Relaxed structures: P4/nmm PbClF(001) on P4/nmm PrOCl(001)

1 cell of PbClF(001) on 1 of PrOCl(001), with [010] along [100]; the film is strained by −0.5% and −0.5% in the plane and +0.8% along its normal. The learned potential PET-MAD placed the film on the substrate, for up to three pairs of terminations. DFT then relaxed up to 6 Å on each side of the interface, with the rest of the substrate held and the rest of the film rigid, and the same atoms of each slab alone.

The interface (12 Cl, 6 F, 6 O, 6 Pb and 6 Pr atoms), relaxed in r2SCAN+rVV10:
36
Lattice="4.0679 0 0 0 4.0679 0 0 0 53.76" pbc="T T F"
Cl 2.034 0.002 6.54
Pr 0.004 2.033 7.963
O 0.006 0.001 9.193
O 2.038 2.034 9.191
Pr 2.035 0.001 10.414
Cl 0 2.034 11.787
Cl 2.034 0 13.535
Pr 0 2.034 14.864
O 0 0 16.063
O 2.034 2.034 16.063
Pr 2.034 0 17.262
Cl 0 2.034 18.591
Cl 2.034 0 20.339
Pr 0 2.034 21.682
O 0 0 22.883
O 2.034 2.034 22.883
Pr 2.034 0 24.093
Cl 0.001 2.034 25.395
Cl 2.033 0.001 27.345
Pb 4.067 2.034 28.465
F 0 0 29.945
F 2.035 2.034 29.95
Pb 2.034 0 31.442
Cl 0 2.035 32.495
Cl 2.034 0.001 34.654
Pb 0 2.035 35.708
F 0 0.001 37.202
F 2.034 2.035 37.202
Pb 2.034 0.001 38.696
Cl 0 2.035 39.75
Cl 2.034 0.001 41.909
Pb 0.001 2.037 42.984
F 0.004 0.004 44.481
F 2.037 2.038 44.476
Pb 2.028 4.063 45.983
Cl 0.002 2.041 47.08

The strained slab of P4/nmm PbClF(001) alone (6 Cl, 6 F and 6 Pb atoms), relaxed in r2SCAN+rVV10:
18
Lattice="4.0679 0 0 0 4.0679 0 0 0 33.6" pbc="T T F"
Cl 2.034 0.003 6.964
Pb 4.065 2.03 8.055
F 4.066 0.001 9.543
F 2.033 2.033 9.54
Pb 2.033 4.067 11.03
Cl 4.066 2.033 12.092
Cl 2.032 4.067 14.251
Pb 4.066 2.033 15.305
F 2.032 2.033 16.799
F 4.066 4.067 16.799
Pb 2.032 4.067 18.292
Cl 4.066 2.033 19.346
Cl 2.032 4.067 21.505
Pb 4.067 2.035 22.581
F 0.002 0.002 24.077
F 2.035 2.037 24.073
Pb 2.026 4.061 25.579
Cl 0 2.039 26.677
